Relaxed crystal structures

Ag16Cd7MoSi8O32 (P1), relaxed in r2SCAN:
{"group": "P1", "cell": {"a": 10.52, "b": 10.39, "c": 10.59, "alpha": 98.3, "beta": 116.19, "gamma": 114.94}, "sites": [["Ag", "1a", 0, 0, 0], ["Ag", "1a", 0.2459, 0.3361, 0.085], ["Ag", "1a", -0.0227, -0.0508, 0.4666], ["Ag", "1a", 0.2209, 0.3408, 0.571], ["Ag", "1a", -0.0152, 0.4401, -0.049], ["Ag", "1a", 0.2031, 0.8038, 0.0732], ["Ag", "1a", -0.0086, 0.4362, 0.4035], ["Ag", "1a", 0.2631, 0.8394, 0.5941], ["Ag", "1a", 0.4847, -0.0503, -0.0289], ["Ag", "1a", 0.7077, 0.3037, 0.0879], ["Ag", "1a", 0.4993, -0.0373, 0.4611], ["Ag", "1a", 0.7651, 0.3313, 0.6016], ["Ag", "1a", 0.4795, 0.4486, -0.0512], ["Ag", "1a", 0.752, 0.8454, 0.0707], ["Ag", "1a", 0.4742, 0.4208, 0.4391], ["Ag", "1a", 0.7294, 0.8217, 0.5971], ["Mo", "1a", 0.0006, 0.2222, 0.2166], ["Cd", "1a", -0.0129, 0.2031, 0.7182], ["Cd", "1a", -0.0416, 0.6849, 0.2116], ["Cd", "1a", -0.0314, 0.6899, 0.6832], ["Cd", "1a", 0.4871, 0.1871, 0.2286], ["Cd", "1a", 0.4699, 0.211, 0.7219], ["Cd", "1a", 0.4882, 0.7071, 0.1809], ["Cd", "1a", 0.5005, 0.6968, 0.7084], ["Si", "1a", 0.2243, 0.0588, 0.3546], ["Si", "1a", 0.229, 0.0674, 0.8625], ["Si", "1a", 0.2698, 0.605, 0.3326], ["Si", "1a", 0.2446, 0.5851, 0.8216], ["Si", "1a", 0.7344, 0.0756, 0.3335], ["Si", "1a", 0.7314, 0.0924, 0.8353], ["Si", "1a", 0.7314, 0.5762, 0.3238], ["Si", "1a", 0.72, 0.5575, 0.8247], ["O", "1a", 0.1904, 0.2026, 0.3557], ["O", "1a", 0.2072, 0.4216, 0.2511], ["O", "1a", 0.2464, 0.0222, 0.0094], ["O", "1a", 0.4101, 0.1261, 0.3844], ["O", "1a", 0.2295, 0.2289, 0.8847], ["O", "1a", 0.1113, 0.4083, 0.6845], ["O", "1a", 0.2293, 0.0205, 0.5003], ["O", "1a", 0.3937, 0.1035, 0.8578], ["O", "1a", 0.1428, 0.6406, 0.2108], ["O", "1a", 0.0726, 0.9072, 0.1939], ["O", "1a", 0.2332, 0.5863, -0.0284], ["O", "1a", 0.4605, 0.7206, 0.3763], ["O", "1a", 0.2024, 0.7041, 0.7559], ["O", "1a", 0.0484, 0.9283, 0.7076], ["O", "1a", 0.2768, 0.6283, 0.4922], ["O", "1a", 0.4388, 0.6388, 0.8784], ["O", "1a", 0.7485, 0.2396, 0.386], ["O", "1a", 0.5933, 0.3988, 0.1895], ["O", "1a", 0.854, 0.2249, 0.019], ["O", "1a", 0.8372, 0.0777, 0.2496], ["O", "1a", 0.6649, 0.1766, 0.7275], ["O", "1a", 0.5218, 0.4236, 0.6803], ["O", "1a", 0.8067, 0.0301, 0.4777], ["O", "1a", 0.8529, 0.0561, 0.8018], ["O", "1a", 0.7079, 0.6974, 0.2458], ["O", "1a", 0.5353, 0.9427, 0.2011], ["O", "1a", 0.7435, 0.5155, -0.0261], ["O", "1a", 0.9263, 0.6253, 0.3911], ["O", "1a", 0.7455, 0.7277, 0.8479], ["O", "1a", 0.5767, 0.9392, 0.8115], ["O", "1a", 0.7118, 0.5923, 0.4694], ["O", "1a", 0.8543, 0.5513, 0.7884]]}

Ag2CdSiO4 (P1), no spin, relaxed in r2SCAN:
{"group": "P1", "cell": {"a": 10.501, "b": 10.427, "c": 10.592, "alpha": 98.3, "beta": 115.78, "gamma": 115.16}, "sites": [["Ag", "1a", 0, 0, 0], ["Ag", "1a", 0.271, 0.3508, 0.0889], ["Ag", "1a", -0.0053, -0.0363, 0.4757], ["Ag", "1a", 0.2316, 0.3329, 0.5799], ["Ag", "1a", 0.0072, 0.4526, -0.0309], ["Ag", "1a", 0.2174, 0.8136, 0.0755], ["Ag", "1a", 0.0183, 0.4576, 0.4429], ["Ag", "1a", 0.2787, 0.8466, 0.6066], ["Ag", "1a", 0.5113, -0.037, -0.0154], ["Ag", "1a", 0.7231, 0.3253, 0.0935], ["Ag", "1a", 0.5171, -0.0263, 0.472], ["Ag", "1a", 0.7822, 0.3399, 0.6095], ["Ag", "1a", 0.499, 0.4514, -0.0495], ["Ag", "1a", 0.7478, 0.8501, 0.079], ["Ag", "1a", 0.4935, 0.4293, 0.4455], ["Ag", "1a", 0.7513, 0.8302, 0.6105], ["Cd", "1a", 0.0253, 0.2407, 0.22], ["Cd", "1a", 0.0061, 0.2074, 0.7315], ["Cd", "1a", -0.0121, 0.7185, 0.2279], ["Cd", "1a", -0.0135, 0.6973, 0.6946], ["Cd", "1a", 0.5102, 0.1924, 0.2344], ["Cd", "1a", 0.4783, 0.2122, 0.7213], ["Cd", "1a", 0.5068, 0.7271, 0.2014], ["Cd", "1a", 0.5096, 0.7034, 0.7081], ["Si", "1a", 0.2481, 0.0782, 0.3629], ["Si", "1a", 0.2425, 0.0691, 0.8668], ["Si", "1a", 0.2883, 0.6215, 0.3404], ["Si", "1a", 0.2682, 0.5928, 0.8346], ["Si", "1a", 0.7605, 0.0883, 0.3473], ["Si", "1a", 0.741, 0.1065, 0.8418], ["Si", "1a", 0.7507, 0.5857, 0.3329], ["Si", "1a", 0.7418, 0.5739, 0.8316], ["O", "1a", 0.2419, 0.2344, 0.3872], ["O", "1a", 0.2318, 0.4482, 0.2452], ["O", "1a", 0.2662, 0.0282, 0.016], ["O", "1a", 0.4274, 0.1268, 0.3834], ["O", "1a", 0.2525, 0.2347, 0.8927], ["O", "1a", 0.141, 0.4136, 0.7029], ["O", "1a", 0.2407, 0.0187, 0.4962], ["O", "1a", 0.3956, 0.092, 0.8471], ["O", "1a", 0.1719, 0.6717, 0.2287], ["O", "1a", 0.0836, 0.9389, 0.1966], ["O", "1a", 0.2583, 0.5961, -0.0148], ["O", "1a", 0.4856, 0.7419, 0.4017], ["O", "1a", 0.2157, 0.7029, 0.7613], ["O", "1a", 0.0556, 0.9336, 0.7162], ["O", "1a", 0.2749, 0.618, 0.489], ["O", "1a", 0.462, 0.6502, 0.8861], ["O", "1a", 0.7819, 0.2574, 0.3964], ["O", "1a", 0.6187, 0.4076, 0.1986], ["O", "1a", 0.8411, 0.2427, 0.013], ["O", "1a", 0.8666, 0.0817, 0.2735], ["O", "1a", 0.6697, 0.1746, 0.7172], ["O", "1a", 0.5475, 0.4293, 0.6957], ["O", "1a", 0.8169, 0.0412, 0.4934], ["O", "1a", 0.882, 0.0818, 0.8329], ["O", "1a", 0.7161, 0.704, 0.259], ["O", "1a", 0.5573, 0.9628, 0.2152], ["O", "1a", 0.7709, 0.5643, -0.0064], ["O", "1a", 0.9474, 0.6446, 0.397], ["O", "1a", 0.7567, 0.7347, 0.8218], ["O", "1a", 0.5884, 0.9454, 0.8131], ["O", "1a", 0.7311, 0.5895, 0.4783], ["O", "1a", 0.8812, 0.5612, 0.8066]]}

Ag16Cd7NiSi8O32 (C2), relaxed in r2SCAN:
{"group": "C2", "cell": {"a": 15.901, "b": 13.181, "c": 11.194, "beta": 134.22}, "sites": [["Ag", "2a", 0, 0, 0], ["Ag", "2a", 0, 0.4918, 0], ["Ag", "2b", 0, 0.0294, 0.5], ["Ag", "2b", 0, 0.5226, 0.5], ["Ag", "4c", 0.0123, 0.4058, 0.2614], ["Ag", "4c", 0.0165, 0.9066, 0.2592], ["Ag", "4c", 0.2365, 0.149, 0.7406], ["Ag", "4c", 0.2449, 0.6472, 0.7592], ["Ag", "4c", 0.2456, 0.2819, 0.4941], ["Ag", "4c", 0.2489, 0.7658, 0.0016], ["Cd", "2a", 0, 0.2678, 0], ["Cd", "2a", 0, 0.7642, 0], ["Cd", "2b", 0, 0.7857, 0.5], ["Cd", "4c", 0.2489, 0.5532, 0.4976], ["Cd", "4c", 0.2496, 0.9996, 0.9978], ["Ni", "2b", 0, 0.2963, 0.5], ["Si", "4c", 0.0009, 0.6522, 0.738], ["Si", "4c", 0.0049, 0.1592, 0.7356], ["Si", "4c", 0.237, 0.3951, 0.7306], ["Si", "4c", 0.2369, 0.8987, 0.7339], ["O", "4c", 0.0565, 0.7458, 0.8725], ["O", "4c", 0.0588, 0.2494, 0.875], ["O", "4c", 0.0738, 0.2105, 0.4497], ["O", "4c", 0.0744, 0.576, 0.2502], ["O", "4c", 0.0765, 0.0844, 0.2619], ["O", "4c", 0.09, 0.6966, 0.4527], ["O", "4c", 0.1081, 0.5913, 0.7781], ["O", "4c", 0.1122, 0.0949, 0.7821], ["O", "4c", 0.1397, 0.3462, 0.7256], ["O", "4c", 0.1425, 0.8596, 0.7409], ["O", "4c", 0.1656, 0.9509, 0.5525], ["O", "4c", 0.1677, 0.4533, 0.5542], ["O", "4c", 0.1794, 0.8051, 0.2415], ["O", "4c", 0.1803, 0.4833, 0.1165], ["O", "4c", 0.1819, 0.9773, 0.1142], ["O", "4c", 0.1842, 0.3034, 0.2382]]}

Ag16Cd7VSi8O32 (P1), relaxed in r2SCAN:
{"group": "P1", "cell": {"a": 10.508, "b": 10.486, "c": 10.451, "alpha": 98.69, "beta": 114.78, "gamma": 115.28}, "sites": [["Ag", "1a", 0, 0, 0], ["Ag", "1a", 0.2569, 0.4142, 0.1308], ["Ag", "1a", 0.0171, 0.0311, 0.5148], ["Ag", "1a", 0.2577, 0.4096, 0.6672], ["Ag", "1a", 0.0013, 0.5021, 0.025], ["Ag", "1a", 0.2528, 0.9134, 0.1438], ["Ag", "1a", 0.0107, 0.5619, 0.5718], ["Ag", "1a", 0.2688, 0.9071, 0.6675], ["Ag", "1a", 0.4967, 0.0537, 0.0283], ["Ag", "1a", 0.7823, 0.4102, 0.1698], ["Ag", "1a", 0.5024, 0.0139, 0.4986], ["Ag", "1a", 0.7409, 0.4077, 0.6451], ["Ag", "1a", 0.5151, 0.5285, 0.0373], ["Ag", "1a", 0.7622, 0.9008, 0.1672], ["Ag", "1a", 0.5078, 0.5196, 0.5526], ["Ag", "1a", 0.7393, 0.8765, 0.6631], ["V", "1a", 0.0308, 0.2911, 0.2956], ["Cd", "1a", -0.0211, 0.2823, 0.7769], ["Cd", "1a", 0.0234, 0.7947, 0.3113], ["Cd", "1a", 0.0087, 0.7779, 0.7871], ["Cd", "1a", 0.4903, 0.2745, 0.2415], ["Cd", "1a", 0.5114, 0.2656, 0.7796], ["Cd", "1a", 0.5192, 0.8037, 0.302], ["Cd", "1a", 0.5217, 0.7585, 0.8019], ["Si", "1a", 0.2792, 0.1599, 0.4036], ["Si", "1a", 0.248, 0.1666, 0.8846], ["Si", "1a", 0.2736, 0.6501, 0.4366], ["Si", "1a", 0.2683, 0.6599, 0.9395], ["Si", "1a", 0.7645, 0.1785, 0.3879], ["Si", "1a", 0.7461, 0.129, 0.9155], ["Si", "1a", 0.7498, 0.6667, 0.4089], ["Si", "1a", 0.7579, 0.632, 0.9245], ["O", "1a", 0.2204, 0.2775, 0.358], ["O", "1a", 0.1044, 0.49, 0.2872], ["O", "1a", 0.2326, 0.1841, 0.0374], ["O", "1a", 0.4669, 0.2318, 0.4354], ["O", "1a", 0.1805, 0.2581, 0.7922], ["O", "1a", 0.102, 0.5138, 0.7795], ["O", "1a", 0.2793, 0.1391, 0.5553], ["O", "1a", 0.4488, 0.2434, 0.9564], ["O", "1a", 0.2622, 0.8018, 0.4355], ["O", "1a", 0.1507, 0.9889, 0.2606], ["O", "1a", 0.2707, 0.6265, 0.0897], ["O", "1a", 0.4409, 0.6835, 0.4379], ["O", "1a", 0.2558, 0.8115, 0.9453], ["O", "1a", 0.142, 0.988, 0.7638], ["O", "1a", 0.2796, 0.6163, 0.5863], ["O", "1a", 0.442, 0.6932, 0.9575], ["O", "1a", 0.7389, 0.3103, 0.3382], ["O", "1a", 0.5705, 0.5124, 0.2723], ["O", "1a", 0.8555, 0.147, 0.0928], ["O", "1a", 0.9514, 0.2248, 0.4228], ["O", "1a", 0.7473, 0.2853, 0.9143], ["O", "1a", 0.5622, 0.4963, 0.7903], ["O", "1a", 0.7558, 0.1791, 0.5411], ["O", "1a", 0.8306, 0.0987, 0.8234], ["O", "1a", 0.7558, 0.8161, 0.3721], ["O", "1a", 0.6208, 1.0068, 0.2492], ["O", "1a", 0.8089, 0.6101, 0.086], ["O", "1a", 0.9119, 0.6674, 0.4237], ["O", "1a", 0.7706, 0.7974, 0.9481], ["O", "1a", 0.5537, 0.9844, 0.8323], ["O", "1a", 0.7636, 0.6837, 0.574], ["O", "1a", 0.8795, 0.6215, 0.8697]]}

Ag16Cd7MnSi8O32 (P1), relaxed in r2SCAN:
{"group": "P1", "cell": {"a": 10.43, "b": 10.451, "c": 10.311, "alpha": 98.98, "beta": 114.36, "gamma": 115}, "sites": [["Ag", "1a", 0, 0, 0], ["Ag", "1a", 0.247, 0.404, 0.1517], ["Ag", "1a", 0.0191, 0.057, 0.5393], ["Ag", "1a", 0.2697, 0.4265, 0.6583], ["Ag", "1a", 0.0244, 0.5411, 0.0291], ["Ag", "1a", 0.2556, 0.9142, 0.1566], ["Ag", "1a", -0.0043, 0.5612, 0.559], ["Ag", "1a", 0.2529, 0.8985, 0.6601], ["Ag", "1a", 0.5106, 0.0388, 0.0174], ["Ag", "1a", 0.7989, 0.4248, 0.1687], ["Ag", "1a", 0.5161, 0.0288, 0.5375], ["Ag", "1a", 0.7273, 0.4002, 0.6339], ["Ag", "1a", 0.5105, 0.5415, 0.0247], ["Ag", "1a", 0.7604, 0.9168, 0.1489], ["Ag", "1a", 0.504, 0.5239, 0.5148], ["Ag", "1a", 0.7809, 0.9259, 0.6639], ["Mn", "1a", 0.0283, 0.2919, 0.2999], ["Cd", "1a", 0.0093, 0.3073, 0.7787], ["Cd", "1a", 0.0094, 0.7995, 0.2929], ["Cd", "1a", 0.0048, 0.7853, 0.779], ["Cd", "1a", 0.5031, 0.2838, 0.2467], ["Cd", "1a", 0.5219, 0.2689, 0.7874], ["Cd", "1a", 0.5163, 0.8028, 0.2913], ["Cd", "1a", 0.5115, 0.7719, 0.7592], ["Si", "1a", 0.2787, 0.1589, 0.4155], ["Si", "1a", 0.2652, 0.1772, 0.8982], ["Si", "1a", 0.269, 0.671, 0.4065], ["Si", "1a", 0.2819, 0.6747, 0.9261], ["Si", "1a", 0.7575, 0.1803, 0.3938], ["Si", "1a", 0.7655, 0.15, 0.9157], ["Si", "1a", 0.7449, 0.6751, 0.3917], ["Si", "1a", 0.7394, 0.6298, 0.8934], ["O", "1a", 0.2471, 0.3001, 0.4187], ["O", "1a", 0.1348, 0.4925, 0.2772], ["O", "1a", 0.2439, 0.1837, 0.0487], ["O", "1a", 0.453, 0.2097, 0.4204], ["O", "1a", 0.2326, 0.2995, 0.8325], ["O", "1a", 0.1324, 0.5255, 0.7597], ["O", "1a", 0.289, 0.1112, 0.5623], ["O", "1a", 0.4596, 0.2281, 0.9644], ["O", "1a", 0.2316, 0.7892, 0.335], ["O", "1a", 0.1219, 1.0059, 0.2556], ["O", "1a", 0.2857, 0.6203, 0.0682], ["O", "1a", 0.4622, 0.7248, 0.4593], ["O", "1a", 0.245, 0.8129, 0.9367], ["O", "1a", 0.1356, 1.004, 0.7577], ["O", "1a", 0.261, 0.6856, 0.5634], ["O", "1a", 0.4619, 0.7347, 0.9433], ["O", "1a", 0.75, 0.3188, 0.3414], ["O", "1a", 0.5624, 0.5179, 0.2661], ["O", "1a", 0.8309, 0.1348, 0.0828], ["O", "1a", 0.9288, 0.1941, 0.4173], ["O", "1a", 0.7731, 0.312, 0.9302], ["O", "1a", 0.5485, 0.4841, 0.7627], ["O", "1a", 0.7664, 0.201, 0.559], ["O", "1a", 0.884, 0.141, 0.8528], ["O", "1a", 0.7529, 0.8186, 0.3413], ["O", "1a", 0.5864, 1.0166, 0.2594], ["O", "1a", 0.7873, 0.6252, 0.0634], ["O", "1a", 0.9002, 0.663, 0.4016], ["O", "1a", 0.7488, 0.7896, 0.888], ["O", "1a", 0.5697, 1.0101, 0.7879], ["O", "1a", 0.7673, 0.71, 0.5636], ["O", "1a", 0.8683, 0.6139, 0.8486]]}

Ag2CdSiO4 (I-4), relaxed in r2SCANh:
{"group": "I-4", "cell": {"a": 5.819, "c": 6.262}, "sites": [["Ag", "2a", 0, 0, 0], ["Ag", "2c", 0, 0.5, 0.25], ["Cd", "2b", 0, 0, 0.5], ["Si", "2d", 0, 0.5, 0.75], ["O", "8g", 0.1507, 0.3269, 0.5989]]}

Ag16Cd7FeSi8O32 (C2), relaxed in r2SCAN:
{"group": "C2", "cell": {"a": 15.777, "b": 13.415, "c": 11.252, "beta": 134.32}, "sites": [["Ag", "2a", 0, 0, 0], ["Ag", "2a", 0, 0.4753, 0], ["Ag", "2b", 0, 0.5194, 0.5], ["Ag", "2b", 0, 0.9677, 0.5], ["Ag", "4c", 0.0066, 0.6164, 0.2649], ["Ag", "4c", 0.0146, 0.1192, 0.7662], ["Ag", "4c", 0.2356, 0.3628, 0.7469], ["Ag", "4c", 0.2377, 0.7321, 0.4877], ["Ag", "4c", 0.2382, 0.8684, 0.721], ["Ag", "4c", 0.2437, 0.7366, 0.0117], ["Cd", "2a", 0, 0.2505, 0], ["Cd", "2a", 0, 0.7504, 0], ["Cd", "2b", 0, 0.233, 0.5], ["Cd", "4c", 0.2353, 0.9837, 0.4709], ["Cd", "4c", 0.2407, 0.4974, 0.9994], ["Fe", "2b", 0, 0.7439, 0.5], ["Si", "4c", 0.0066, 0.8672, 0.767], ["Si", "4c", 0.0214, 0.3643, 0.274], ["Si", "4c", 0.2318, 0.6092, 0.2435], ["Si", "4c", 0.2418, 0.126, 0.2309], ["O", "4c", 0.0369, 0.7786, 0.7005], ["O", "4c", 0.0508, 0.9653, 0.356], ["O", "4c", 0.059, 0.2804, 0.7359], ["O", "4c", 0.0637, 0.4457, 0.8759], ["O", "4c", 0.0929, 0.8289, 0.2349], ["O", "4c", 0.1029, 0.31, 0.251], ["O", "4c", 0.108, 0.4179, 0.4568], ["O", "4c", 0.127, 0.8984, 0.9565], ["O", "4c", 0.1377, 0.6577, 0.0563], ["O", "4c", 0.152, 0.1843, 0.0518], ["O", "4c", 0.1596, 0.0749, 0.2531], ["O", "4c", 0.162, 0.5622, 0.2894], ["O", "4c", 0.1653, 0.7073, 0.6189], ["O", "4c", 0.1765, 0.1936, 0.6176], ["O", "4c", 0.1804, 0.5424, 0.7642], ["O", "4c", 0.1981, 0.0195, 0.7593]]}

Ag16Cd7CrSi8O32 (C2), relaxed in r2SCAN:
{"group": "C2", "cell": {"a": 15.791, "b": 13.427, "c": 11.212, "beta": 134.39}, "sites": [["Ag", "2a", 0, 0, 0], ["Ag", "2a", 0, 0.4775, 0], ["Ag", "2b", 0, 0.5255, 0.5], ["Ag", "2b", 0, 0.9657, 0.5], ["Ag", "4c", 0.0092, 0.1179, 0.7573], ["Ag", "4c", 0.0117, 0.6161, 0.264], ["Ag", "4c", 0.2382, 0.364, 0.7485], ["Ag", "4c", 0.2408, 0.7329, 0.4915], ["Ag", "4c", 0.2423, 0.8742, 0.7369], ["Ag", "4c", 0.2449, 0.7482, 0.0057], ["Cd", "2a", 0, 0.2507, 0], ["Cd", "2a", 0, 0.7476, 0], ["Cd", "2b", 0, 0.2385, 0.5], ["Cd", "4c", 0.2379, 0.9827, 0.4756], ["Cd", "4c", 0.2419, 0.5031, 0.9938], ["Cr", "2b", 0, 0.7442, 0.5], ["Si", "4c", 0.0041, 0.8653, 0.7653], ["Si", "4c", 0.0199, 0.3662, 0.2723], ["Si", "4c", 0.2343, 0.6119, 0.2418], ["Si", "4c", 0.2407, 0.13, 0.2336], ["O", "4c", 0.0376, 0.7726, 0.7081], ["O", "4c", 0.0555, 0.96, 0.3655], ["O", "4c", 0.0588, 0.2802, 0.7379], ["O", "4c", 0.0669, 0.4485, 0.8761], ["O", "4c", 0.0947, 0.8299, 0.2341], ["O", "4c", 0.1018, 0.3158, 0.2478], ["O", "4c", 0.1066, 0.4186, 0.457], ["O", "4c", 0.1229, 0.9028, 0.9532], ["O", "4c", 0.1412, 0.6627, 0.0559], ["O", "4c", 0.1471, 0.1789, 0.0462], ["O", "4c", 0.1616, 0.0802, 0.2623], ["O", "4c", 0.1634, 0.5597, 0.283], ["O", "4c", 0.1707, 0.7178, 0.6267], ["O", "4c", 0.175, 0.1944, 0.6137], ["O", "4c", 0.1792, 0.5454, 0.7552], ["O", "4c", 0.1934, 0.0257, 0.7622]]}

Ag16CuCd8Si7O32 (P1), relaxed in r2SCAN:
{"group": "P1", "cell": {"a": 10.758, "b": 9.771, "c": 10.869, "alpha": 100.25, "beta": 115.99, "gamma": 112.37}, "sites": [["Ag", "1a", 0, 0, 0], ["Ag", "1a", 0.1846, 0.3513, 0.0691], ["Ag", "1a", -0.024, 0.019, 0.4653], ["Ag", "1a", 0.2531, 0.3521, 0.6268], ["Ag", "1a", 0.0024, 0.5488, 0.0127], ["Ag", "1a", 0.3244, 0.9175, 0.1825], ["Ag", "1a", 0.0305, 0.5374, 0.5097], ["Ag", "1a", 0.1788, 0.8606, 0.554], ["Ag", "1a", 0.5019, 0.0164, -0.0096], ["Ag", "1a", 0.7506, 0.3764, 0.1312], ["Ag", "1a", 0.524, 0.0021, 0.5133], ["Ag", "1a", 0.6845, 0.3635, 0.5784], ["Ag", "1a", 0.5171, 0.4949, 0.0303], ["Ag", "1a", 0.69, 0.8491, 0.0827], ["Ag", "1a", 0.4508, 0.4845, 0.4742], ["Ag", "1a", 0.7588, 0.8478, 0.6569], ["Cd", "1a", 0.0033, 0.2402, 0.2438], ["Cd", "1a", -0.0438, 0.2429, 0.7221], ["Cd", "1a", -0.0458, 0.7547, 0.2076], ["Cd", "1a", 0.0379, 0.7374, 0.7877], ["Cd", "1a", 0.4364, 0.2496, 0.217], ["Cd", "1a", 0.5052, 0.2374, 0.7398], ["Cd", "1a", 0.5401, 0.7481, 0.2908], ["Cd", "1a", 0.4493, 0.7632, 0.7327], ["Cu", "1a", 0.229, 0.1126, 0.357], ["Si", "1a", 0.2394, 0.1225, 0.8385], ["Si", "1a", 0.2325, 0.6282, 0.3628], ["Si", "1a", 0.2653, 0.62, 0.9139], ["Si", "1a", 0.744, 0.1551, 0.3532], ["Si", "1a", 0.741, 0.1348, 0.8843], ["Si", "1a", 0.7651, 0.6289, 0.4105], ["Si", "1a", 0.7254, 0.6425, 0.8467], ["O", "1a", 0.2202, 0.2367, 0.2481], ["O", "1a", 0.0983, 0.4703, 0.2018], ["O", "1a", 0.2231, 0.1301, -0.0183], ["O", "1a", 0.4109, 0.1259, 0.3738], ["O", "1a", 0.1392, 0.1921, 0.7346], ["O", "1a", 0.0672, 0.5077, 0.8155], ["O", "1a", 0.2656, 0.0987, 0.5352], ["O", "1a", 0.4313, 0.2262, 0.9011], ["O", "1a", 0.1796, 0.7659, 0.3618], ["O", "1a", 0.0075, 1.0099, 0.2688], ["O", "1a", 0.3476, 0.5733, 0.0534], ["O", "1a", 0.4173, 0.7084, 0.4066], ["O", "1a", 0.2972, 0.8051, 0.9765], ["O", "1a", 0.1689, 0.9308, 0.7408], ["O", "1a", 0.2369, 0.57, 0.4981], ["O", "1a", 0.3353, 0.6022, 0.8096], ["O", "1a", 0.6411, 0.2216, 0.2475], ["O", "1a", 0.5675, 0.5156, 0.3162], ["O", "1a", 0.7606, 0.0922, 0.0281], ["O", "1a", 0.9343, 0.2595, 0.4074], ["O", "1a", 0.7529, 0.3114, 0.9145], ["O", "1a", 0.5934, 0.4662, 0.7015], ["O", "1a", 0.7447, 0.1769, 0.5072], ["O", "1a", 0.8747, 0.1333, 0.8515], ["O", "1a", 0.7984, 0.813, 0.4814], ["O", "1a", 0.6639, 0.9607, 0.2593], ["O", "1a", 0.7178, 0.6381, -0.0071], ["O", "1a", 0.8272, 0.6205, 0.2991], ["O", "1a", 0.6827, 0.7765, 0.8007], ["O", "1a", 0.5528, 1.0031, 0.737], ["O", "1a", 0.8569, 0.5759, 0.5423], ["O", "1a", 0.9148, 0.7041, 0.9043]]}

Ag16Cd7TiSi8O32 (P1), relaxed in r2SCAN:
{"group": "P1", "cell": {"a": 10.316, "b": 10.629, "c": 10.715, "alpha": 100.65, "beta": 114.32, "gamma": 114.78}, "sites": [["Ag", "1a", 0, 0, 0], ["Ag", "1a", 0.2615, 0.4324, 0.1158], ["Ag", "1a", 0.009, 0.0627, 0.5325], ["Ag", "1a", 0.2752, 0.43, 0.6958], ["Ag", "1a", 0.0087, 0.5313, 0.0153], ["Ag", "1a", 0.2143, 0.876, 0.1373], ["Ag", "1a", 0.0011, 0.5757, 0.5646], ["Ag", "1a", 0.2382, 0.9135, 0.6491], ["Ag", "1a", 0.4945, 0.0743, 0.03], ["Ag", "1a", 0.7288, 0.4072, 0.1559], ["Ag", "1a", 0.5563, 0.0805, 0.5625], ["Ag", "1a", 0.7379, 0.391, 0.6619], ["Ag", "1a", 0.4984, 0.5423, 0.0251], ["Ag", "1a", 0.7515, 0.9258, 0.1303], ["Ag", "1a", 0.5269, 0.5113, 0.5342], ["Ag", "1a", 0.7641, 0.9223, 0.6693], ["Ti", "1a", 0.0817, 0.3281, 0.3094], ["Cd", "1a", -0.0262, 0.308, 0.7688], ["Cd", "1a", -0.0579, 0.7611, 0.2732], ["Cd", "1a", 0.0008, 0.7954, 0.7776], ["Cd", "1a", 0.4742, 0.2524, 0.2582], ["Cd", "1a", 0.5263, 0.268, 0.767], ["Cd", "1a", 0.5369, 0.8429, 0.2816], ["Cd", "1a", 0.4986, 0.7845, 0.7638], ["Si", "1a", 0.2152, 0.1083, 0.3824], ["Si", "1a", 0.2535, 0.1802, 0.8912], ["Si", "1a", 0.2731, 0.7064, 0.4028], ["Si", "1a", 0.2756, 0.6841, 0.9223], ["Si", "1a", 0.7887, 0.1991, 0.3971], ["Si", "1a", 0.781, 0.1693, 0.9443], ["Si", "1a", 0.7074, 0.6453, 0.3875], ["Si", "1a", 0.724, 0.6351, 0.8811], ["O", "1a", 0.2308, 0.2726, 0.3866], ["O", "1a", 0.2112, 0.5219, 0.3312], ["O", "1a", 0.243, 0.174, 0.0399], ["O", "1a", 0.3509, 0.1008, 0.3463], ["O", "1a", 0.2084, 0.3026, 0.8471], ["O", "1a", 0.1219, 0.5302, 0.7591], ["O", "1a", 0.2505, 0.1055, 0.5446], ["O", "1a", 0.4475, 0.2414, 0.9328], ["O", "1a", 0.1378, 0.7253, 0.2769], ["O", "1a", 0.0211, 0.9719, 0.2439], ["O", "1a", 0.2838, 0.6466, 0.0673], ["O", "1a", 0.4662, 0.8206, 0.4457], ["O", "1a", 0.2432, 0.823, 0.9313], ["O", "1a", 0.1238, 1.0079, 0.7502], ["O", "1a", 0.276, 0.734, 0.5599], ["O", "1a", 0.4558, 0.7334, 0.9392], ["O", "1a", 0.7256, 0.3116, 0.4247], ["O", "1a", 0.5211, 0.4855, 0.3086], ["O", "1a", 0.9215, 0.1925, 0.114], ["O", "1a", 0.9689, 0.3071, 0.4051], ["O", "1a", 0.7827, 0.3264, 0.9764], ["O", "1a", 0.5316, 0.4853, 0.737], ["O", "1a", 0.8349, 0.1371, 0.5272], ["O", "1a", 0.8555, 0.1408, 0.842], ["O", "1a", 0.6996, 0.7557, 0.3008], ["O", "1a", 0.6437, 1.0463, 0.2353], ["O", "1a", 0.7452, 0.6118, 0.0316], ["O", "1a", 0.8454, 0.6099, 0.3768], ["O", "1a", 0.7351, 0.794, 0.8814], ["O", "1a", 0.5918, 1.0251, 0.8743], ["O", "1a", 0.7707, 0.7273, 0.5643], ["O", "1a", 0.8717, 0.6366, 0.8559]]}
